Relaxed structures: amorphous As24Te55Se21

A learned potential made each cell by melting and quenching, and DFT then relaxed it at 0 K.

A cell of the glass, with its volume free (24 As, 21 Se and 55 Te atoms), relaxed in r2SCAN+rVV10:
100
Lattice="14.9527 0 0 0 14.9527 0 0 0 14.9527" pbc="T T T"
As 14.153 6.788 0.046
Te 6.265 2.168 0.058
Se 12.382 12.764 0.096
Te 13.98 9.365 0.379
Te 10.236 0.886 0.575
As 1.575 6.574 0.909
Te 4.141 12.97 0.868
Te 0.563 13.609 0.946
Te 5.295 8.079 1.357
Te 7.459 11.313 1.57
Te 7.953 5.343 2.188
Se 13.287 5.856 2.191
Se 9.932 11.547 2.184
As 13.208 13.599 2.276
As 6.15 3.371 2.394
Se 0.796 3.508 2.454
Te 1.506 8.687 2.5
As 7.464 8.914 2.615
Se 11.479 7.289 2.736
As 2.085 14.755 2.884
Se 7.511 1.667 3.39
Te 13.413 11.211 3.457
Te 9.864 13.716 3.534
Te 12.26 2.471 3.635
As 2.34 5.049 3.605
Se 2.147 12.581 3.91
As 6.093 13.259 3.934
Se 4.829 11.194 4.28
Se 0.127 0.327 4.357
As 0.804 6.932 4.377
As 14.78 2.722 4.524
As 10.351 4.634 4.779
Te 4.825 7.459 4.77
As 6.49 9.563 4.848
As 12.187 7.913 4.976
Te 7.925 5.707 5.152
Te 4.513 0.052 5.329
Te 9.796 8.969 5.286
Te 5.334 4.04 5.649
Te 8.184 13.038 5.608
As 6.586 1.667 5.66
Te 2.493 3.579 5.825
As 11.578 1.423 5.95
Te 2.454 8.175 6.054
Te 13.783 12.257 6.056
Se 11.918 5.841 6.215
As 1.599 13.226 6.18
Se 9.76 2.968 6.402
Se 2.722 11.579 7.379
Te 13.315 2.692 7.53
Te 14.198 9.945 7.524
Te 10.09 10.541 7.533
Te 6.92 7.568 8.056
Te 14.741 0.384 8.207
Te 0.919 5.052 8.641
Te 5.029 9.498 8.572
Te 3.151 1.413 8.673
As 3.335 6.314 8.686
As 6.25 4.143 8.809
As 8.525 14.892 8.811
Se 5.71 1.757 8.908
Se 6.774 13.283 8.96
Te 0.688 11.721 9.26
Se 10.46 13.575 9.31
Te 10.915 8.719 9.405
As 14.127 6.864 9.524
Se 12.153 5.522 10.04
Te 2.823 8.405 10.196
As 7.566 11.368 10.223
Se 4.599 5.031 10.34
Te 8.56 7.39 10.257
Te 8.446 3.896 10.429
Te 12.695 3.078 10.708
Te 14.325 0.015 10.931
As 9.839 12 11.035
Te 8.595 1.235 11.224
Te 13.326 12.4 11.159
Te 2.469 1.858 11.3
Te 2.737 12.364 11.597
Te 1.419 4.501 11.738
Te 0.335 7.456 11.793
Te 5.956 0.387 12.114
Se 6.37 11.432 12.311
Te 12.387 9.382 12.96
Se 9.407 13.298 13.036
Se 1.233 11.041 13.169
Te 10.518 6.924 13.312
Te 13.058 3.606 13.475
As 7.065 13.331 13.567
Te 3.361 14.372 13.553
Te 6.708 8.16 13.914
Te 9.678 9.499 13.929
Te 4.887 4.316 14.008
Te 7.959 5.631 14.031
Se 2.821 7.467 14.009
As 12.148 14.865 13.953
Te 2.184 3.633 14.336
Te 3.168 10.025 14.639
Te 14.421 1.1 14.749
Te 10.636 3.592 14.877

A cell of the glass, with its volume free (24 As, 21 Se and 55 Te atoms), relaxed in r2SCAN+rVV10:
100
Lattice="14.9289 0 0 0 14.9289 0 0 0 14.9289" pbc="T T T"
Te 3.755 1.999 0.068
Se 1.661 7.394 0.252
Te 9.78 3.128 0.496
Se 5.541 8.647 0.899
Te 10.715 13.062 1.139
Te 6.64 14.058 1.204
Te 10.152 8.912 1.288
Te 14.184 10.339 1.44
Se 13.075 0.998 1.485
Te 5.433 4.513 1.467
As 14.56 7.729 1.532
Te 2.593 13.429 1.513
Te 7.392 2.575 1.979
As 13.105 13.589 2.134
As 2.547 1.088 2.185
Se 6.917 11.723 2.178
Te 6.733 6.878 2.365
As 11.118 1.99 2.542
Te 3.55 9.246 2.473
Te 12.511 5.183 3.133
Te 9.677 14.748 3.087
As 2.636 6.224 3.234
As 10.148 10.456 3.441
Se 1.179 4.218 3.531
Te 9.797 5.567 3.465
As 5.096 12.2 3.745
Se 4.412 1.055 3.785
Te 0.77 7.986 3.936
Se 8.385 9.062 4.404
Te 12.147 9.111 4.617
Te 4.787 9.838 4.842
Te 12.67 13.611 4.756
As 3.576 2.964 5.026
As 6.211 5.469 4.996
Te 14.842 11.871 5.029
Te 9.116 2.85 5.133
Te 12.906 3.359 5.213
Se 6.622 13.258 5.308
Te 2.205 13.414 5.254
As 14.923 5.032 5.495
As 9.71 7.349 5.491
Te 3.817 6.494 5.629
Se 2.065 1.784 6.49
Te 5.892 3.09 6.531
Se 7.578 6.584 6.61
Te 8.749 0.435 6.841
Te 9.659 11.738 6.762
As 5.387 13.82 7.304
Te 1.338 8.451 7.412
Te 11.777 9.922 7.352
Se 3.354 12.502 7.4
Te 1.256 3.951 7.599
Te 7.34 10.403 7.632
Te 13.731 7.387 7.759
Te 9.516 3.264 7.889
Te 12.444 1.751 8.269
As 13.226 4.451 8.544
Te 10.845 5.698 8.452
Te 4.951 6.823 8.783
Te 14.744 0.223 8.893
Se 6.446 12.337 8.977
Te 5.196 4.067 9.061
Te 10.166 14.043 9.099
As 2.421 7.218 9.571
As 3.275 0.838 9.856
Te 5.949 0.781 10.051
Se 3.094 9.364 10.417
As 13.297 13.504 10.41
Se 9.266 8.369 10.454
Te 0.244 11.66 10.45
Te 11.212 10.006 10.59
Se 2.495 2.963 10.737
Te 8.023 4.559 10.754
Se 13.694 4.37 10.907
Te 10.355 1.215 11.005
Te 9.738 12.224 11.424
As 12.88 6.572 11.455
Se 0.037 7.823 11.702
As 6.248 8.706 11.705
As 0.818 1.624 11.901
Se 2.387 14.696 11.867
Se 10.007 5.128 12.32
Te 3.464 5.975 12.363
As 6.246 1.064 12.62
As 3.908 8.539 12.587
Te 6.548 11.223 12.607
Se 13.061 14.357 12.635
As 9.581 7.48 12.705
Te 8.68 0.06 12.906
Te 6.489 3.698 12.859
As 0.889 6.137 13.25
Te 0.17 11.023 13.169
Se 7.266 7.344 13.412
Te 12.843 3.186 14.01
Te 12.777 5.945 14.086
Te 4.212 11.187 14.144
Te 0.202 13.662 14.063
Te 0.926 2.681 14.411
Te 12.08 10.125 14.577
As 4.438 13.797 14.604

A cell of the glass, with its volume free (24 As, 21 Se and 55 Te atoms), relaxed in r2SCAN+rVV10:
100
Lattice="14.955 0 0 0 14.955 0 0 0 14.955" pbc="T T T"
As 7.459 10.851 0.096
Se 1.206 11.035 0.108
Se 2.195 14.311 0.062
Te 14.198 5.396 0.158
Te 12.388 10.226 0.175
Se 13.754 1.569 0.252
As 3.679 1.214 0.373
As 6.287 14.752 0.419
Te 10.54 4.189 1.119
Te 10.393 13.271 1.165
As 10.396 1.443 1.282
Te 2.081 3.153 1.26
Te 14.449 12.565 1.561
Te 7.711 5.145 1.88
Te 1.246 6.232 2.041
Te 8.764 7.733 2.161
Se 6.94 11.42 2.378
Te 14.495 8.343 2.489
As 8.362 1.904 2.657
Te 3.782 9.463 2.741
Se 7.107 14.799 2.703
Te 4.963 5.827 2.767
Te 3.282 12.158 3.075
As 8.964 12.412 3.229
Te 1.035 0.909 3.31
As 11.879 1.298 3.327
As 10.999 7.164 3.444
Se 10.302 10.351 3.404
Te 12.287 13.626 3.398
Se 13.187 4.495 3.636
As 0.795 11.657 3.738
As 10.783 4.71 3.783
Te 5.327 3.034 4.21
Te 9.715 1.195 4.853
Te 0.495 13.774 5.28
Te 1.904 2.618 5.361
As 5.097 5.395 5.398
Te 4.228 8.817 5.403
As 9.728 10.099 5.727
Se 7.299 9.571 5.754
Se 7.41 5.667 5.941
As 13.481 4.867 6.006
Te 3.513 14.184 6.028
Te 6.238 0.979 6.111
Te 10.605 7.573 6.06
Se 13.983 7.266 6.166
As 1.379 6.782 6.389
Se 1.903 9.119 6.461
Se 10.709 12.666 6.631
Se 11.242 4.759 6.651
Te 12.25 14.84 6.851
Te 14.787 2.486 7.229
As 7.58 7.705 7.278
Te 14.147 11.027 7.549
Te 4.487 12.23 7.898
As 2.899 0.732 8.2
Te 6.286 2.663 8.343
Se 0.567 0.22 8.425
Te 11.033 1.786 8.374
Te 5.165 8.017 8.421
As 11.555 11.223 8.382
Te 8.043 14.154 8.597
Te 3.114 4.333 8.699
Se 1.272 6.083 8.723
Se 8.652 10.325 9.311
Te 11.973 7.362 9.621
Se 3.751 14.008 9.703
Se 9.997 5.824 9.785
Te 0.465 11.962 9.769
Te 5.24 5.726 9.923
Se 11.46 12.946 10.032
As 6.957 0.903 10.252
As 12.418 1.035 10.474
As 8.087 12.331 10.503
Te 5.678 11.143 10.615
Se 8.737 2.507 10.91
As 8.206 7.092 10.933
Te 13.713 3.335 10.974
Te 2.467 8.962 11.174
Te 2.039 1.243 11.619
Te 14.747 10.016 11.602
Te 9.498 9.316 11.686
Te 12.983 7.007 12.227
Te 10.448 1.199 12.272
Te 12.102 11.752 12.271
Te 2.204 6.528 12.366
Te 4.513 12.689 12.632
Te 11.913 4.413 12.776
As 1.172 14.021 12.846
Te 4.548 1.779 12.951
Te 8.056 5.718 13.164
Te 13.48 14.466 13.506
Te 6.195 7.767 13.688
Te 8.144 13.214 14.09
As 0.311 3.12 14.221
Te 10.88 7.933 14.249
Te 4.829 10.709 14.473
Se 7.026 1.883 14.631
Te 3.71 6.878 14.666
As 14.802 9.083 14.945

A cell of the glass, with its volume free (24 As, 21 Se and 55 Te atoms), relaxed in r2SCAN+rVV10:
100
Lattice="14.9386 0 0 0 14.9386 0 0 0 14.9386" pbc="T T T"
Te 12.291 6.754 0.112
Te 12.111 3.958 0.158
Se 11.147 10.09 0.183
As 1.572 7.13 0.421
Se 2.439 4.891 0.655
Te 9.299 1.733 0.758
Se 14.5 3.388 0.915
Te 7.397 10.449 0.885
As 5.507 0.106 1.053
Te 1.533 13.067 1.112
As 7.273 7.831 1.326
Te 12.569 12.745 1.289
Te 3.443 1.767 1.451
As 14.164 9.555 1.657
Te 14.344 14.648 2.232
Te 9.667 7.208 2.408
As 10.291 9.815 2.437
As 1.29 10.803 2.469
Te 0.374 7.403 2.732
Se 9.139 3.314 2.835
Se 4.816 11.73 3.013
Te 9.887 13.56 3.148
Se 5.735 4.877 3.327
As 4.182 9.427 3.335
Te 11.593 2.882 3.378
Se 12.547 9.87 3.398
Te 5.441 2.37 3.534
Se 6.3 8.269 3.628
Te 1.816 4.309 4.34
As 6.805 11.612 4.375
Te 7.423 14.137 4.436
Te 12.518 5.945 4.667
Te 0.874 11.979 4.772
Se 2.367 0.514 4.856
Te 11.363 12.754 5.297
As 3.702 2.419 5.621
Te 2.938 6.529 5.639
As 8.697 7.268 5.738
Se 9.975 9.332 5.823
As 12.991 14.803 5.751
Te 11.232 1.799 5.934
As 4.023 9.422 5.87
Te 7.782 2.996 6.102
Te 5.518 5.213 6.073
Te 13.944 7.929 6.069
Se 1.752 10.118 6.292
Te 0.584 3.146 6.547
Te 10.566 5.554 6.577
Te 5.532 11.408 6.685
As 2.877 14.151 6.861
Te 5.249 0.458 7.021
As 11.725 8.621 7.405
Se 12.76 10.776 7.782
As 0.297 5.462 7.862
Te 8.878 0.088 8.11
Te 7.597 7.936 8.083
Se 12.923 14.66 8.169
Se 13.232 4.214 8.482
As 0.047 13.48 8.578
Se 1.782 0.259 8.76
Te 7.834 2.714 8.806
Te 6.325 5.641 8.956
Te 10.714 11.859 9.094
Te 5.042 1.888 9.447
Se 3.619 8.193 9.499
Se 2.059 4.879 9.571
Se 14.812 7.68 9.764
Te 9.987 5.389 10.187
Te 10.168 9.418 10.214
Se 2.816 11.767 10.205
Te 5.646 13.174 10.197
As 14.368 10.085 10.618
Te 8.346 13.955 10.595
As 12.504 4.805 10.712
As 1.933 6.976 10.793
Te 6.391 10.548 10.934
Te 14.219 13.221 11.038
Se 12.305 2.34 11.062
As 3.845 9.833 11.262
Te 2.515 2.755 11.817
Te 9.965 1.737 11.859
Te 12.26 9.441 12.033
Se 14.756 3.005 12.093
Te 6.393 7.391 12.192
Te 4.752 4.45 12.278
As 1.771 12.464 12.326
Te 9.269 4.468 12.713
Te 0.723 10.122 12.991
Te 14.583 6.82 13.534
Te 8.796 7.383 13.546
Te 5.201 13.935 13.631
Te 11.631 13.709 13.774
Te 2.072 0.753 13.855
As 9.081 10.557 13.859
As 14.497 1.674 14.114
Te 4.388 7.876 14.156
Te 3.823 11.603 14.173
Te 8.953 13.286 14.194
Te 6.801 2.02 14.691
As 4.674 5.329 14.821

A cell of the glass, with its volume free (24 As, 21 Se and 55 Te atoms), relaxed in r2SCAN+rVV10:
100
Lattice="14.8646 0 0 0 14.8646 0 0 0 14.8646" pbc="T T T"
Te 7.831 2.603 0.067
Te 0.386 7.817 0.092
Te 6.06 6.177 0.37
Te 2.912 10.065 0.481
Te 11.348 12.471 0.459
Te 10.374 1.902 0.996
As 5.456 0.12 1.473
Te 14.303 1.486 1.565
Te 9.292 9.224 1.569
Te 6.754 10.304 1.558
As 6.943 4.204 2.037
Te 10.333 5.518 1.984
As 13.605 8.702 1.969
Te 4.16 7.064 2.244
Se 4.806 3.126 2.25
As 11.123 11.027 2.632
Te 13.243 13.728 2.657
As 14.58 4.965 2.781
Se 0.321 10.339 2.802
Te 1.845 0.927 2.882
Te 7.722 14.852 2.92
Te 4.293 13.119 2.987
As 5.911 8.645 3.435
As 8.866 7.096 3.485
Se 1.917 4.651 3.684
Se 13.783 7.064 3.755
As 3.98 10.059 4.051
As 11.258 14.501 4.235
Se 10.037 12.4 4.349
Te 13.155 3.457 4.395
As 14.002 11.307 4.711
Te 6.491 12.919 4.743
Te 2.379 8.161 4.914
Te 10.69 8.465 4.866
Te 7.471 1.929 5.001
Se 9.544 4.966 5.038
Se 1.264 12.312 5.343
Te 4.817 1.225 5.588
Te 1.516 1.262 5.601
Te 7.837 9.955 5.908
As 1.82 3.925 5.958
Te 4.464 4.17 6.09
Se 12.764 14.554 6.12
Te 13.687 9.174 6.344
Te 5.12 10.724 6.372
As 10.76 6.343 6.505
Te 13.195 5.149 6.563
Te 3.976 7.035 6.821
Te 7.631 7.732 7.573
Te 7.892 3.968 7.662
As 1.274 11.989 7.75
As 10.349 2.936 8.018
Te 3.692 13.336 8.037
As 10.814 12.013 8.107
Se 9.574 0.642 8.29
As 11.7 14.366 8.316
Te 13.243 10.944 8.436
Se 0.261 14.012 8.623
Te 13.836 2.649 9.014
Te 9.925 7.93 9.075
Te 2.807 2.11 9.222
As 0.803 6.247 9.2
As 5.317 1.203 9.263
Se 1.236 8.62 9.296
Se 13.299 6.556 9.711
Te 5.272 11.31 9.788
As 2.223 14.492 9.986
Te 6.774 3.203 10.134
Se 10.436 4.037 10.18
Te 5.327 7.257 10.501
As 12.774 4.37 10.687
Te 3.933 4.79 10.731
Te 10.314 11.911 10.668
Te 7.444 13.417 10.91
Se 1.682 11.369 11.141
Te 14.487 1.181 11.353
Se 1.541 5.642 11.413
Te 8.894 9.097 11.358
As 14.312 12.197 11.597
Te 5.186 0.176 11.686
As 0.905 9.128 11.664
Te 11.907 0.143 11.973
Se 7.393 6.942 12.052
Se 13.526 10.047 12.299
Te 5.72 10.713 12.43
Se 8.857 0.229 12.47
Te 11.535 7.274 12.879
Te 3.876 8.691 12.883
Te 11.818 2.487 13.651
Te 0.024 13.479 13.912
Se 9.165 11.657 13.984
Te 0.76 3.224 14.22
Te 9.608 5.763 14.172
Se 2.763 1.487 14.286
Te 13.453 5.772 14.335
Te 2.611 12.701 14.482
Se 6.088 13.471 14.523
As 8.482 13.889 14.547
As 4.44 3.214 14.679
Te 2.721 5.185 14.775

A cell of the glass, with its volume free (24 As, 21 Se and 55 Te atoms), relaxed in r2SCAN+rVV10:
100
Lattice="14.8969 0 0 0 14.8969 0 0 0 14.8969" pbc="T T T"
Te 3.646 1.756 0.005
Te 1.943 11.52 0.034
As 9.778 2.354 0.44
Se 12.613 3.976 0.521
Te 5.571 11.288 0.689
Te 7.26 9.033 0.967
Te 6.885 4.763 1.08
Te 11.725 8.912 1.229
Te 9.319 10.921 1.152
Te 9.78 6.862 1.326
Se 11.151 0.605 1.413
Te 3.006 4.48 1.411
Se 3.328 8.216 1.458
Te 14.272 7.342 1.573
As 3.365 10.528 2.064
Te 4.964 14.531 2.18
Te 7.816 2.414 2.288
As 12.582 5.476 2.377
Te 13.936 11.283 2.455
Te 0.31 13.735 2.612
Te 13.972 3.268 2.725
Te 6.887 12.669 3.041
As 4.942 7.371 3.093
Te 11.586 12.52 3.238
Se 1.876 1.313 3.917
As 2.371 3.635 3.907
Te 8.889 14.6 3.915
Te 9.104 6.398 4.029
Te 10.063 3.827 4.193
Se 4.75 3.208 4.316
Se 5.27 9.39 4.386
As 4.337 0.806 4.506
As 0.505 7.162 4.566
Se 1.456 9.434 4.664
Te 8.96 10.317 4.762
Se 3.652 6.427 4.994
Se 13.063 7.612 4.954
As 11.384 11.1 5.418
Te 3.12 12.793 5.508
Te 7.087 0.673 5.743
Te 12.627 3.934 5.683
As 3.415 8.66 5.879
Te 11.701 1.18 5.961
Te 14.734 14.61 6.712
Te 5.308 11.663 6.836
Se 0.795 6.619 7.031
Te 10.893 13.11 7.111
Te 7.948 9.751 7.29
As 13.502 7.518 7.393
Se 3.187 0.919 7.628
Se 14.534 11.042 7.594
Te 8.532 5.669 7.744
As 2.092 13.651 7.767
Te 10.07 8.036 7.862
As 6.127 6.773 7.986
Te 12.071 5.318 8.157
Te 10.342 1.731 8.286
Te 6.746 2.915 8.263
As 13.33 13.031 8.36
Te 6.466 13.666 8.353
Te 14.76 2.268 8.795
Te 3.072 4.107 8.926
Se 11.435 10.571 9.434
As 5.556 4.862 9.533
As 0.701 10.594 9.753
As 3.323 1.645 9.925
Se 6.744 8.165 9.896
Te 12.627 0.863 9.966
As 4.594 9.264 10.191
As 9.301 11.554 10.199
Se 3.046 7.387 10.252
Te 5.928 1.554 10.649
Te 14.397 8.384 10.552
Te 0.12 4.352 10.754
Te 10.806 7.016 10.845
Te 5.933 12.306 10.766
Se 9.861 13.704 11.115
Te 3.363 13.351 11.228
As 12.027 9.317 11.393
Te 0.197 14.516 11.528
Te 14.218 11.915 11.613
Te 9.435 2.577 11.692
Te 12.455 3.574 11.819
Te 7.989 4.967 12.067
As 3.561 5.939 12.166
Se 9.166 10.558 12.434
As 4.929 9.516 12.638
Te 1.858 2.798 12.749
Te 2.328 9.766 12.814
Te 4.851 14.754 13.145
Te 12.197 5.985 13.165
Se 5.345 7.215 13.21
As 9.507 12.753 13.393
Te 6.012 3.66 13.548
Se 1.631 6.605 13.497
Se 8.636 1.05 13.592
As 12.293 0.046 14.222
Se 11.84 12.571 14.16
As 0.983 4.565 14.582
Te 14.856 14.632 14.856
